Relaxed crystal structures

Zr10MnBi5 (I422), relaxed in r2SCAN:
{"group": "I422", "cell": {"a": 11.385, "c": 5.659}, "sites": [["Zr", "4c", 0, 0.5, 0], ["Zr", "16k", 0.076, 0.2181, 0.2391], ["Mn", "2a", 0, 0, 0], ["Bi", "2b", 0, 0, 0.5], ["Bi", "8j", 0.1644, 0.6644, 0.25]]}
